Relaxed structures from a DFT study of a regular Si-Si bond near the interface of SiO2 on Si0.75Ge0.25(001) strained to Si

They can include metastable forms and reference structures, such as a clean host or a free molecule. Learned potentials proposed many of the starting structures, and made any amorphous part.

A periodic cell (Ge20H6O69Si113, charge +2), relaxed in r2SCAN:
208
Lattice="10.8886 0 0 0 10.8886 0 0.5327 0.1803 30.2467" pbc="T T T"
O 2.825 8.211 0.147
O 8.346 2.718 0.246
Si 4.419 4.12 0.603
Si 1.664 7.116 0.556
Si 3.949 9.334 0.594
Si 1.287 1.284 0.667
Si 7.266 1.573 0.731
Si 7.461 7.379 0.722
Si 9.149 9.11 0.707
Si 9.463 3.794 0.806
Si 2.83 5.428 1.826
Si 2.84 0.057 1.943
Si 8.331 5.537 1.948
Si 0.105 8.221 1.948
Si 5.597 8.213 1.915
Si 5.696 2.779 2.037
Si 8.315 10.858 2.079
Si 0.08 2.628 2.152
Si 4.221 6.789 3.221
Si 4.232 1.412 3.291
Si 1.522 4.088 3.289
Si 9.717 6.818 3.344
Si 1.492 9.569 3.303
Si 7.016 4.16 3.363
Si 6.871 9.559 3.375
Si 9.639 1.299 3.479
Si 2.891 8.185 4.639
Si 2.895 2.771 4.692
Ge 0.161 5.428 4.739
Ge 5.555 5.469 4.723
Si 8.316 8.199 4.696
Ge 5.528 0.036 4.765
Si 8.331 2.774 4.766
Ge 0.152 10.839 4.819
Ge 1.543 1.409 6.126
Ge 6.952 1.416 6.142
Si 4.216 4.09 6.117
Ge 1.558 6.842 6.1
Ge 6.969 6.847 6.12
Si 4.184 9.512 6.109
Si 9.689 4.078 6.151
Si 9.644 9.491 6.152
Si 0.152 2.748 7.548
Si 5.57 2.772 7.531
Si 8.333 5.447 7.517
Si 2.893 5.455 7.523
Si 0.145 8.168 7.517
Si 5.572 8.206 7.517
Si 2.874 10.881 7.519
Si 8.328 10.902 7.519
Si 4.218 1.385 8.844
Si 9.667 1.385 8.886
Si 1.541 4.089 8.88
Si 6.973 4.092 8.872
Si 4.231 6.833 8.876
Si 9.686 6.811 8.865
Si 1.509 9.523 8.866
Si 6.975 9.537 8.856
Si 8.338 8.178 10.232
Ge 5.6 10.923 10.232
Si 2.9 2.736 10.257
Si 8.326 2.76 10.277
Ge 11.039 5.441 10.284
Ge 5.599 5.451 10.277
Si 2.882 8.2 10.259
Ge 11.015 10.872 10.278
Si 4.259 9.546 11.602
Ge 1.552 1.363 11.657
Ge 6.943 1.419 11.686
Si 4.243 4.064 11.652
Si 9.674 4.085 11.679
Ge 1.543 6.835 11.694
Ge 7.013 6.83 11.678
Si 9.636 9.502 11.657
Si 11.046 2.731 13.026
Si 2.942 5.421 13.044
Si 5.605 8.228 13.001
Si 8.265 10.844 13.024
Si 2.964 10.884 13.021
Si 5.576 2.793 13.129
Si 8.352 5.441 13.111
Si 10.987 8.183 13.068
Si 9.592 1.382 14.281
Si 4.362 6.795 14.34
Si 1.694 9.38 14.297
Si 1.55 4.067 14.363
Si 6.901 9.54 14.443
Si 4.219 1.404 14.461
Si 6.978 4.128 14.511
Si 9.651 6.841 14.489
O 1.116 10.312 15.506
Si 2.94 8.016 15.684
Si 8.327 2.673 15.767
Ge 11.071 5.416 15.781
Si 8.249 8.199 15.845
Si 2.947 2.852 15.855
Ge 5.732 5.644 15.892
Ge 5.537 10.916 15.889
Si 10.685 0.255 15.965
Si 9.998 3.728 17.022
O 2.111 2.131 17.093
Si 4.099 4.492 17.101
Si 1.776 6.544 17.109
Si 3.948 9.572 17.073
Si 7.192 1.167 17.2
Si 9.276 9.786 17.199
Si 0.515 1.902 17.382
Ge 6.89 7.147 17.518
O 2.902 5.479 17.652
H 2.936 10.463 17.702
O 8.148 10.845 17.753
O 4.908 3.933 18.387
H 9.59 4.141 18.37
O 1.044 7.246 18.375
O 6.707 2.026 18.485
O 9.927 8.989 18.468
Si 5.308 8.573 18.645
O 11.137 1.275 18.842
Si 6.232 3.417 19.161
O 7.456 4.489 19.161
O 9.55 6.431 19.19
Si 10.597 7.684 19.18
Si 7.974 6.025 19.406
O 5.889 9.861 19.487
O 4.708 7.53 19.761
Si 10.862 1.252 20.426
O 9.267 1.157 20.747
O 5.77 3.14 20.66
O 11.047 8.137 20.66
O 0.582 2.615 21
O 7.727 6.337 20.984
Si 5.599 10.404 20.999
O 0.665 10.785 20.998
O 4.623 0.795 21.054
O 3.189 2.945 21.292
Si 4.517 7.659 21.379
Si 4.657 2.346 21.523
Si 10.918 9.432 21.63
O 7.002 10.854 21.631
O 1.545 4.963 21.676
O 2.995 7.253 21.723
O 4.876 9.187 21.795
Si 8.561 0.219 21.877
Si 1.724 3.346 21.865
O 9.332 9.682 21.88
O 5.489 6.662 22.184
Si 6.985 6.111 22.418
Si 2.305 6.067 22.58
O 6.974 4.55 22.866
O 5.174 2.535 23.047
O 0.783 9.15 23.021
O 8.74 0.942 23.302
O 1.487 2.841 23.376
O 3.471 5.247 23.35
O 7.661 6.976 23.608
O 1.343 6.689 23.711
Si 6.198 3.509 23.848
H 1.982 3.24 24.099
Si 0.646 8.059 24.2
O 9.994 7.741 24.47
Si 8.085 1.212 24.742
O 7.21 2.571 24.687
O 5.354 4.392 24.914
Si 3.925 5.132 24.885
Si 8.56 7.221 24.928
O 7.174 10.811 25.158
O 1.311 8.621 25.545
O 2.763 4.207 25.551
O 4.03 6.588 25.565
O 8.707 5.811 25.735
O 9.31 1.439 25.776
O 7.945 8.362 25.911
O 5.426 8.847 25.951
H 2.815 10.604 26.046
Si 6.878 9.558 26.145
O 0.753 2.707 26.401
Si 4.528 7.682 26.648
Si 2.135 9.455 26.651
Si 2.036 3.578 26.842
Si 10.149 2.254 26.876
O 9.351 3.627 27.233
Si 8.961 5.203 27.208
O 3.238 8.425 27.29
O 3.111 2.626 27.584
O 5.281 4.179 27.654
O 6.936 10.182 27.653
O 1.643 4.806 27.813
O 5.389 6.863 27.769
O 1.114 10.001 27.793
O 10.177 6.053 27.907
O 5.391 1.475 27.955
O 10.349 1.226 28.128
O 7.602 5.387 28.063
Si 4.57 2.837 28.233
Si 6.018 5.475 28.313
Si 6.165 0.253 28.69
Si 0.581 5.563 28.75
Si 11.02 10.793 28.788
O 9.909 9.758 29.386
O 1.376 6.773 29.485
H 7.713 7.323 29.536
O 5.103 10.232 29.518
O 7.23 0.947 29.691
O 4.423 3.122 29.834
O 10.931 4.499 29.841
H 2.334 2.389 29.903
O 5.771 5.388 29.93
O 0.924 0.339 30.138

A periodic cell (Ge20H6O69Si113, charge +2), relaxed in HSE06:
208
Lattice="10.8886 0 0 0 10.8886 0 0.5327 0.1803 30.2467" pbc="T T T"
O 2.827 8.195 0.171
O 8.327 2.714 0.277
Si 4.424 4.133 0.64
Si 1.669 7.104 0.605
Si 3.951 9.317 0.626
Si 1.286 1.281 0.714
Si 7.255 1.565 0.774
Si 7.466 7.377 0.778
Si 9.155 9.107 0.755
Si 9.441 3.78 0.857
Si 2.827 5.423 1.852
Si 5.587 8.2 1.945
Si 2.825 0.029 1.966
Si 8.32 5.522 1.986
Si 0.102 8.201 1.973
Si 5.684 2.768 2.056
Si 8.297 10.849 2.103
Si 0.053 2.605 2.184
Si 4.209 1.4 3.314
Si 1.508 4.071 3.31
Si 4.207 6.777 3.263
Si 1.475 9.549 3.345
Si 6.997 4.145 3.404
Si 9.701 6.806 3.376
Si 6.855 9.547 3.403
Si 9.616 1.276 3.523
Si 2.871 2.753 4.697
Ge 0.138 5.402 4.749
Ge 5.524 5.437 4.745
Si 2.87 8.167 4.652
Si 8.294 8.183 4.702
Si 8.31 2.751 4.779
Ge 0.124 10.814 4.841
Ge 5.499 10.904 4.775
Ge 1.519 1.395 6.147
Si 4.173 4.063 6.149
Ge 1.527 6.826 6.119
Ge 6.937 6.834 6.134
Si 4.151 9.494 6.133
Ge 6.921 1.399 6.161
Si 9.658 4.058 6.172
Si 9.601 9.47 6.182
Si 5.527 2.736 7.532
Si 11.006 2.724 7.549
Si 2.848 5.429 7.527
Si 8.291 5.423 7.508
Si 10.988 8.139 7.515
Si 5.534 8.184 7.517
Si 2.839 10.861 7.521
Si 8.277 10.872 7.53
Si 4.182 1.353 8.868
Si 9.621 1.364 8.887
Si 1.49 4.07 8.898
Si 6.922 4.069 8.863
Si 4.185 6.811 8.881
Si 9.626 6.792 8.871
Si 1.464 9.498 8.861
Si 6.912 9.515 8.885
Si 2.872 2.723 10.242
Si 8.261 2.729 10.244
Si 2.824 8.168 10.24
Si 8.279 8.153 10.227
Ge 5.557 5.427 10.259
Ge 10.961 5.412 10.273
Ge 10.966 10.836 10.255
Ge 5.52 10.87 10.273
Ge 1.508 1.348 11.624
Si 9.582 9.477 11.647
Ge 6.905 1.384 11.688
Si 4.205 4.051 11.657
Si 9.555 4.075 11.66
Ge 1.467 6.817 11.675
Ge 6.94 6.814 11.687
Si 4.161 9.482 11.655
Si 10.946 2.7 12.92
Si 2.879 5.418 13.005
Si 5.525 8.168 13.039
Si 10.913 8.151 13.046
Si 2.834 10.833 13.041
Si 8.227 10.806 13.02
Si 5.549 2.77 13.107
Si 8.261 5.425 13.116
Si 1.419 4.069 14.244
Si 9.624 1.314 14.264
Si 4.262 1.276 14.406
Si 4.193 6.796 14.392
Si 1.441 9.461 14.375
Si 6.868 9.491 14.432
Si 6.929 4.08 14.537
Si 9.591 6.82 14.478
Si 2.527 2.403 15.455
Si 10.995 10.899 15.63
Si 8.398 2.652 15.735
Si 2.803 8.124 15.729
Ge 11.067 5.44 15.754
Si 8.229 8.197 15.844
Ge 5.497 5.477 15.913
Ge 5.572 10.871 15.916
O 1.287 1.317 16.207
Si 10.05 3.748 17.033
Si 7.265 1.183 17.144
O 2.633 2.993 17.142
Si 1.722 6.591 17.134
Si 3.923 9.603 17.112
Si 9.415 9.816 17.137
Si 3.846 4.378 17.384
Si 0.955 2.341 17.542
Ge 6.782 7.098 17.497
O 8.361 10.959 17.648
H 2.946 10.552 17.72
O 2.793 5.521 17.8
O 6.704 2.033 18.408
H 9.652 4.097 18.406
O 0.971 7.262 18.389
O 4.807 3.853 18.545
O 9.959 9.055 18.464
Si 5.271 8.569 18.659
O 0.675 1.385 18.783
O 7.424 4.489 19.085
Si 6.247 3.376 19.174
O 9.472 6.494 19.152
Si 10.544 7.72 19.194
Si 7.914 6.031 19.396
O 5.902 9.869 19.437
O 4.717 7.552 19.812
Si 11.077 1.28 20.378
O 9.472 1.223 20.642
O 5.915 3.06 20.692
O 11.014 8.153 20.665
O 0.799 10.767 20.902
O 0.767 2.643 20.963
O 7.723 6.267 20.985
Si 5.698 10.43 20.957
O 4.676 0.784 21.072
O 3.324 2.995 21.284
Si 4.597 7.698 21.438
O 7.136 10.961 21.416
Si 4.756 2.328 21.557
Si 10.985 9.471 21.612
O 1.663 5.011 21.66
Si 8.667 0.345 21.784
O 3.072 7.335 21.804
O 5.057 9.21 21.809
Si 1.867 3.403 21.873
O 9.425 9.812 21.855
O 5.545 6.672 22.221
Si 7.032 6.098 22.458
Si 2.364 6.122 22.614
O 6.99 4.548 22.916
O 0.836 9.19 22.998
O 5.238 2.512 23.078
O 8.719 1.075 23.208
O 1.597 2.87 23.358
O 3.496 5.283 23.397
O 7.754 6.972 23.6
O 1.341 6.727 23.687
Si 6.224 3.506 23.906
H 1.997 3.29 24.127
Si 0.685 8.111 24.2
O 10.033 7.817 24.477
Si 8.131 1.229 24.71
O 7.234 2.575 24.737
O 5.348 4.374 24.943
Si 3.936 5.144 24.939
Si 8.618 7.247 24.949
O 7.254 10.801 25.108
O 1.388 8.676 25.511
O 2.753 4.237 25.577
O 4.071 6.602 25.59
O 9.389 1.447 25.692
O 8.778 5.844 25.746
O 7.971 8.382 25.906
O 5.465 8.855 25.953
Si 6.91 9.584 26.142
H 2.838 10.655 26.114
O 0.78 2.705 26.406
Si 4.568 7.7 26.674
Si 2.163 9.483 26.68
Si 10.172 2.244 26.856
Si 2.045 3.583 26.878
O 9.36 3.613 27.189
Si 8.986 5.195 27.218
O 3.271 8.446 27.29
O 3.132 2.635 27.592
O 6.938 10.237 27.628
O 5.292 4.183 27.674
O 5.416 6.866 27.784
O 1.097 9.974 27.793
O 1.636 4.787 27.857
O 10.192 6.024 27.94
O 5.381 1.477 28.003
O 7.611 5.378 28.037
O 10.334 1.188 28.079
Si 4.579 2.849 28.271
Si 6.036 5.472 28.339
Si 6.167 0.255 28.725
Si 0.582 5.542 28.811
Si 11.016 10.785 28.798
O 9.922 9.761 29.429
O 1.382 6.745 29.532
O 5.131 10.2 29.543
H 7.727 7.312 29.591
O 7.231 0.94 29.72
O 4.417 3.153 29.854
O 10.915 4.482 29.886
O 5.793 5.383 29.948
H 2.381 2.413 30.005
O 0.945 0.381 30.1

A periodic cell (Ge20H6O69Si113), relaxed in HSE06:
208
Lattice="10.8886 0 0 0 10.8886 0 0.5327 0.1803 30.2467" pbc="T T T"
O 2.844 8.215 0.168
O 8.349 2.736 0.265
Si 4.438 4.135 0.638
Si 1.685 7.12 0.597
Si 1.316 1.288 0.705
Si 3.96 9.336 0.651
Si 7.28 1.584 0.764
Si 7.493 7.401 0.785
Si 9.184 9.125 0.77
Si 9.462 3.804 0.852
Si 2.853 5.444 1.841
Si 2.853 0.059 1.982
Si 5.72 2.792 2.05
Si 8.356 5.549 1.988
Si 0.138 8.226 1.976
Si 5.617 8.229 1.951
Si 8.332 10.88 2.098
Si 0.087 2.629 2.166
Si 4.253 1.434 3.317
Si 1.546 4.099 3.302
Si 4.24 6.803 3.256
Si 7.035 4.173 3.398
Si 9.742 6.835 3.378
Si 1.508 9.578 3.352
Si 6.894 9.581 3.403
Si 9.656 1.31 3.516
Si 2.933 2.807 4.693
Ge 0.195 5.444 4.747
Ge 5.575 5.479 4.734
Si 2.92 8.206 4.651
Si 8.347 8.228 4.699
Ge 5.556 0.062 4.777
Si 8.362 2.793 4.773
Ge 0.172 10.861 4.84
Ge 1.583 1.45 6.127
Ge 1.585 6.87 6.121
Ge 6.991 6.876 6.121
Si 4.208 9.541 6.126
Ge 6.983 1.446 6.164
Si 4.243 4.118 6.155
Si 9.718 4.1 6.163
Si 9.658 9.516 6.183
Si 2.911 0.045 7.504
Si 0.2 2.783 7.532
Si 5.613 2.8 7.539
Si 2.928 5.497 7.531
Si 8.361 5.479 7.491
Si 0.171 8.2 7.518
Si 5.605 8.239 7.503
Si 8.351 10.931 7.534
Si 1.538 9.588 8.845
Si 4.258 1.422 8.859
Si 9.723 1.422 8.874
Si 1.577 4.126 8.884
Si 7.028 4.129 8.873
Si 9.695 6.842 8.857
Si 4.258 6.897 8.886
Si 6.981 9.568 8.872
Si 2.948 2.783 10.244
Si 8.421 2.808 10.246
Ge 5.639 5.495 10.236
Ge 11.061 5.48 10.245
Si 8.362 8.217 10.214
Si 2.917 8.309 10.231
Ge 5.607 10.942 10.251
Ge 11.057 10.914 10.271
Ge 7.051 1.431 11.618
Si 4.29 4.129 11.632
Ge 1.53 6.952 11.602
Si 9.669 9.537 11.642
Ge 1.601 1.412 11.66
Si 9.757 4.119 11.695
Ge 7.023 6.878 11.662
Si 4.227 9.636 11.688
Si 2.942 5.577 12.894
Si 5.697 2.804 12.991
Si 8.408 5.495 13.041
Si 5.609 8.275 12.982
Si 8.346 10.883 13.013
Si 0.265 2.776 13.051
Si 11.01 8.239 13.055
Si 2.923 0.093 13.152
Si 9.753 1.344 14.306
Si 1.694 4.222 14.29
Si 4.263 6.91 14.297
Si 4.359 1.539 14.432
Si 7.074 4.124 14.375
Si 1.508 9.535 14.439
Si 6.938 9.562 14.393
Si 9.665 6.879 14.458
Si 3.607 3.507 15.503
Ge 5.462 5.357 15.64
Si 8.423 2.688 15.674
Ge 11.114 5.447 15.702
Si 2.858 8.115 15.753
Si 8.199 8.174 15.821
Ge 5.597 10.949 15.828
Si 11.04 10.908 15.768
O 1.165 1.093 16.547
Si 10.085 3.722 16.948
Si 7.265 1.208 17.083
Si 1.724 6.544 17.149
Si 3.991 9.658 17.071
Si 9.372 9.79 17.116
Ge 6.691 6.982 17.393
O 8.315 10.951 17.608
Si 0.783 2.181 17.701
Si 3.258 3.887 17.717
H 3.026 10.592 17.71
O 2.726 5.433 17.82
H 9.557 4.24 18.22
O 6.635 2.025 18.344
O 2.13 2.87 18.332
O 0.922 7.255 18.368
O 4.696 3.844 18.477
O 9.857 9.009 18.471
Si 5.27 8.526 18.616
O 10.921 1.303 18.838
Si 6.103 3.341 19.11
O 7.298 4.444 19.116
O 9.396 6.439 19.117
Si 10.466 7.667 19.15
Si 7.829 5.983 19.333
O 5.934 9.737 19.53
O 4.608 7.504 19.727
Si 10.752 1.192 20.43
O 5.749 2.977 20.626
O 10.9 8.057 20.657
O 9.174 1.11 20.811
O 7.651 6.261 20.94
O 0.557 10.697 20.925
Si 5.567 10.298 21.014
O 4.575 0.681 21.056
O 0.545 2.494 21.064
O 3.166 2.846 21.328
Si 4.447 7.586 21.342
Si 4.634 2.231 21.518
Si 10.83 9.363 21.605
O 1.508 4.853 21.703
O 2.932 7.159 21.692
O 6.932 10.772 21.711
O 4.808 9.1 21.799
Si 8.49 0.159 21.934
Si 1.698 3.238 21.897
O 9.263 9.63 21.924
O 5.432 6.594 22.141
Si 6.931 6.051 22.38
Si 2.247 5.994 22.576
O 6.908 4.494 22.84
O 5.166 2.442 23.033
O 0.746 9.1 22.972
O 8.698 0.881 23.35
O 1.483 2.754 23.417
O 3.418 5.214 23.367
O 7.611 6.9 23.585
O 1.271 6.642 23.68
Si 6.155 3.45 23.832
H 1.95 3.191 24.134
Si 0.59 8.022 24.162
O 9.93 7.731 24.411
O 7.185 2.551 24.685
Si 8.059 1.198 24.784
O 5.296 4.319 24.891
Si 3.893 5.101 24.893
Si 8.512 7.194 24.899
O 7.141 10.815 25.22
O 4.052 6.56 25.547
O 1.251 8.584 25.507
O 2.723 4.208 25.577
O 8.714 5.815 25.737
O 9.296 1.458 25.79
O 7.892 8.346 25.867
O 5.392 8.842 25.991
H 2.775 10.543 25.995
Si 6.846 9.544 26.183
O 0.75 2.701 26.449
Si 2.08 9.412 26.62
Si 4.5 7.653 26.654
Si 10.138 2.254 26.905
Si 2.032 3.575 26.889
O 9.343 3.634 27.235
Si 8.971 5.215 27.219
O 3.176 8.371 27.248
O 3.135 2.638 27.6
O 5.322 4.16 27.661
O 1.067 9.986 27.745
O 6.92 10.156 27.689
O 5.355 6.837 27.771
O 1.643 4.799 27.855
O 10.198 6.048 27.905
O 5.393 1.462 27.987
O 10.328 1.206 28.131
O 7.606 5.425 28.05
Si 4.593 2.837 28.264
Si 6.025 5.47 28.33
Si 6.173 0.248 28.74
Si 0.585 5.569 28.793
Si 11.033 10.789 28.8
O 9.947 9.764 29.437
O 1.387 6.77 29.519
H 7.755 7.339 29.597
O 5.117 10.237 29.569
O 7.247 0.958 29.708
O 4.446 3.146 29.847
O 10.91 4.513 29.863
O 5.789 5.389 29.936
H 2.4 2.418 29.986
O 1.008 0.367 30.077

A periodic cell (Ge20H6O69Si113, charge +1, net moment 1 μB), relaxed in HSE06:
208
Lattice="10.8886 0 0 0 10.8886 0 0.5327 0.1803 30.2467" pbc="T T T"
O 2.823 8.193 0.183
O 8.33 2.711 0.28
Si 4.412 4.125 0.629
Si 1.665 7.097 0.601
Si 3.943 9.317 0.639
Si 1.285 1.268 0.706
Si 9.151 9.107 0.747
Si 7.252 1.564 0.764
Si 9.449 3.779 0.846
Si 7.462 7.375 0.774
Si 2.828 5.42 1.86
Si 2.823 0.031 1.981
Si 8.324 5.523 1.985
Si 0.098 8.201 1.974
Si 5.589 8.201 1.953
Si 5.679 2.769 2.055
Si 8.296 10.848 2.103
Si 0.062 2.604 2.18
Si 4.213 1.403 3.32
Si 1.511 4.07 3.314
Si 4.209 6.78 3.261
Si 1.472 9.548 3.344
Si 6.998 4.147 3.394
Si 9.704 6.807 3.378
Si 6.859 9.55 3.407
Si 9.617 1.282 3.513
Si 2.879 2.759 4.716
Si 2.875 8.171 4.665
Si 8.301 8.188 4.718
Si 8.312 2.758 4.785
Ge 0.148 5.409 4.762
Ge 5.537 5.45 4.752
Ge 0.125 10.819 4.846
Ge 5.51 10.914 4.79
Ge 1.52 1.395 6.148
Ge 1.539 6.83 6.13
Ge 6.947 6.84 6.146
Si 4.158 9.503 6.137
Ge 6.932 1.408 6.173
Si 4.193 4.079 6.153
Si 9.666 4.06 6.174
Si 9.611 9.478 6.191
Si 2.873 5.444 7.55
Si 8.309 5.428 7.528
Si 5.543 8.197 7.535
Si 11.007 8.153 7.538
Si 2.848 10.872 7.539
Si 11.014 2.727 7.565
Si 5.549 2.76 7.555
Si 8.293 10.886 7.554
Si 4.185 1.384 8.867
Si 9.636 1.372 8.914
Si 1.516 4.069 8.892
Si 6.952 4.083 8.896
Si 4.204 6.832 8.908
Si 9.652 6.793 8.879
Si 1.479 9.513 8.884
Si 6.916 9.535 8.893
Si 8.294 8.162 10.224
Si 2.882 2.739 10.276
Si 8.297 2.746 10.299
Ge 5.575 5.441 10.295
Ge 11.006 5.407 10.278
Si 2.848 8.2 10.283
Ge 5.525 10.914 10.277
Ge 10.995 10.861 10.299
Si 9.594 9.473 11.642
Ge 1.533 1.37 11.678
Ge 6.887 1.421 11.709
Si 4.218 4.069 11.69
Si 9.653 4.066 11.701
Ge 1.513 6.794 11.681
Ge 6.975 6.834 11.698
Si 4.16 9.569 11.68
Si 11.035 2.719 13.047
Si 10.931 8.111 13.015
Si 5.549 8.238 13
Si 8.221 10.819 12.988
Si 2.913 5.429 13.074
Si 8.332 5.431 13.099
Si 2.856 10.904 13.14
Si 5.529 2.787 13.17
Si 9.604 1.289 14.242
Si 1.419 9.435 14.319
Si 1.55 4.054 14.4
Si 4.264 6.887 14.372
Si 6.872 9.527 14.425
Si 6.971 4.14 14.502
Si 9.638 6.805 14.495
Si 4.175 1.421 14.56
Si 10.889 10.756 15.586
Si 8.371 2.651 15.687
Si 2.805 8.16 15.702
Ge 11.088 5.414 15.802
Ge 5.769 5.751 15.846
Si 8.255 8.216 15.802
Si 3.011 2.974 15.946
Ge 5.573 10.917 15.903
O 1.051 0.893 16.306
Si 10.066 3.625 16.963
Si 7.295 1.169 17.143
Si 4.2 4.603 17.078
Si 1.808 6.575 17.117
Si 3.955 9.612 17.096
Si 9.405 9.756 17.084
Si 0.794 2.015 17.448
O 2.301 2.628 17.434
Ge 6.933 7.185 17.512
O 3.02 5.607 17.633
O 8.362 10.909 17.627
H 3.017 10.541 17.781
O 5.019 3.983 18.334
H 9.619 4.012 18.311
O 6.802 2.03 18.431
O 1.089 7.217 18.42
O 9.985 8.96 18.389
Si 5.333 8.578 18.628
O 11.179 1.243 18.771
Si 6.314 3.417 19.105
O 7.54 4.485 19.145
O 9.585 6.429 19.193
Si 10.626 7.682 19.162
Si 8.011 6.03 19.394
O 5.92 9.876 19.457
O 4.759 7.549 19.772
Si 10.911 1.27 20.363
O 5.832 3.122 20.597
O 11.043 8.171 20.64
O 9.326 1.214 20.736
O 0.666 2.639 20.888
O 4.638 0.81 21.014
O 7.748 6.329 20.975
Si 5.632 10.433 20.958
O 0.693 10.807 20.965
O 3.249 2.995 21.24
Si 4.569 7.692 21.382
Si 4.703 2.364 21.463
O 1.589 4.992 21.645
Si 10.926 9.467 21.599
O 7.034 10.918 21.564
O 3.049 7.284 21.729
Si 8.588 0.272 21.841
Si 1.775 3.373 21.794
O 4.929 9.223 21.781
O 9.345 9.733 21.838
O 5.54 6.711 22.208
Si 7.026 6.129 22.418
Si 2.33 6.099 22.561
O 6.977 4.574 22.878
O 5.205 2.548 22.99
O 0.769 9.187 22.998
O 8.732 0.957 23.288
O 1.509 2.837 23.289
O 3.47 5.275 23.358
O 7.738 6.974 23.601
O 1.341 6.728 23.661
Si 6.196 3.514 23.831
H 1.952 3.243 24.037
Si 0.668 8.098 24.18
O 10.032 7.778 24.52
Si 8.081 1.219 24.731
O 7.2 2.571 24.669
O 5.326 4.361 24.902
Si 3.914 5.128 24.89
Si 8.595 7.241 24.944
O 7.176 10.82 25.165
O 2.737 4.218 25.547
O 1.383 8.67 25.491
O 4.045 6.573 25.581
O 9.307 1.458 25.756
O 8.737 5.841 25.763
O 7.949 8.384 25.903
O 5.434 8.835 25.961
H 2.842 10.638 26.123
Si 6.875 9.569 26.154
O 0.754 2.696 26.397
Si 4.536 7.671 26.661
Si 2.15 9.464 26.664
Si 2.026 3.58 26.845
Si 10.149 2.249 26.871
O 9.363 3.629 27.226
Si 8.971 5.206 27.229
O 3.242 8.417 27.289
O 3.112 2.643 27.584
O 5.295 4.165 27.668
O 6.909 10.195 27.659
O 1.614 4.79 27.822
O 5.39 6.848 27.779
O 1.085 9.966 27.782
O 5.359 1.464 28
O 10.175 6.043 27.952
O 10.343 1.199 28.101
O 7.602 5.381 28.063
Si 4.562 2.842 28.257
Si 6.021 5.463 28.332
Si 6.15 0.248 28.726
Si 0.577 5.541 28.793
Si 11.018 10.78 28.791
O 9.917 9.76 29.424
O 1.389 6.734 29.526
H 7.715 7.311 29.59
O 5.111 10.215 29.564
O 7.221 0.947 29.711
O 4.402 3.148 29.845
O 10.92 4.479 29.875
O 5.773 5.379 29.943
H 2.373 2.394 29.986
O 0.952 0.355 30.103
